Relaxed surfaces of NaScTe2 (R-3m)

Miller indices refer to the conventional cell with roughly a = 4.2 Å, c = 21.9 Å. A slab's termination, or an adsorbate's site, needn't be the most stable one. Unless it was free, the lattice is the bulk crystal's, which may come from another functional.

A (10-14) slab (3 Na, 3 Sc and 6 Te atoms), relaxed in r2SCAN+rVV10:
12
Lattice="4.2127 0 0 0 8.8554 0 0 0 21.2162" pbc="T T F"
Na 2.106 2.835 7.388
Te 0 5.233 7.368
Te 0 0.318 7.644
Sc 2.106 7.123 7.885
Te 2.106 2.467 10.515
Sc 0 0.42 10.608
Na 0 4.847 10.608
Te 2.106 7.228 10.701
Sc 2.106 2.572 13.331
Te 0 0.522 13.572
Te 0 4.461 13.848
Na 2.106 6.86 13.828

A (10-14) slab with CO added as an adsorbate (1 C, 6 Na, 1 O, 6 Sc and 12 Te atoms), relaxed in r2SCAN+rVV10 with the first 14 atoms held:
26
Lattice="8.4254 0 0 0 8.8554 0 0 0 21.2162" pbc="T T F"
Na 2.106 2.835 6.138
Na 6.319 2.835 6.138
Te 0 5.233 6.118
Te 4.213 5.233 6.118
Te 0 0.318 6.394
Te 4.213 0.318 6.394
Sc 2.106 7.123 6.635
Sc 6.319 7.123 6.635
Sc 0 0.42 9.358
Sc 4.213 0.42 9.358
Na 0 4.847 9.358
Na 4.213 4.847 9.358
Te 2.106 7.228 9.451
Te 6.319 7.228 9.451
Te 2.106 2.45 9.242
Te 6.319 2.471 9.269
Sc 2.102 2.59 12.102
Sc 6.318 2.568 12.077
Te 4.228 0.515 12.323
Te 8.409 0.514 12.325
Te 4.224 4.467 12.623
Te 8.412 4.47 12.623
Na 2.108 6.862 12.569
Na 6.317 6.872 12.594
C 2.117 2.289 14.402
O 2.125 2.15 15.524

A (10-14) slab with CO added as an adsorbate (1 C, 6 Na, 1 O, 6 Sc and 12 Te atoms), relaxed in r2SCAN+rVV10 with the first 14 atoms held:
26
Lattice="8.4254 0 0 0 8.8554 0 0 0 21.2162" pbc="T T F"
Na 2.106 2.835 6.138
Na 6.319 2.835 6.138
Te 0 5.233 6.118
Te 4.213 5.233 6.118
Te 0 0.318 6.394
Te 4.213 0.318 6.394
Sc 2.106 7.123 6.635
Sc 6.319 7.123 6.635
Sc 0 0.42 9.358
Sc 4.213 0.42 9.358
Na 0 4.847 9.358
Na 4.213 4.847 9.358
Te 2.106 7.228 9.451
Te 6.319 7.228 9.451
Te 2.106 2.468 9.261
Te 6.319 2.468 9.259
Sc 2.107 2.573 12.073
Sc 6.319 2.568 12.072
Te 4.216 0.523 12.317
Te 8.423 0.523 12.317
Te 4.215 4.455 12.604
Te 8.424 4.455 12.603
Na 2.106 6.895 12.585
Na 6.319 6.859 12.57
C 2.125 6.253 15.101
O 2.138 5.786 16.125

A (10-14) slab with CO added as an adsorbate (1 C, 6 Na, 1 O, 6 Sc and 12 Te atoms), relaxed in r2SCAN+rVV10 with the first 14 atoms held:
26
Lattice="8.4254 0 0 0 8.8554 0 0 0 21.2162" pbc="T T F"
Na 2.106 2.835 6.138
Na 6.319 2.835 6.138
Te 0 5.233 6.118
Te 4.213 5.233 6.118
Te 0 0.318 6.394
Te 4.213 0.318 6.394
Sc 2.106 7.123 6.635
Sc 6.319 7.123 6.635
Sc 0 0.42 9.358
Sc 4.213 0.42 9.358
Na 0 4.847 9.358
Na 4.213 4.847 9.358
Te 2.106 7.228 9.451
Te 6.319 7.228 9.451
Te 2.106 2.46 9.314
Te 6.319 2.468 9.259
Sc 6.319 2.571 12.068
Sc 2.106 2.562 12.163
Te 4.231 0.506 12.316
Te 8.406 0.506 12.315
Na 2.106 6.855 12.548
Te 4.225 4.47 12.596
Te 8.413 4.47 12.595
Na 6.319 6.861 12.566
O 2.101 2.279 14.671
C 2.096 2.182 15.796
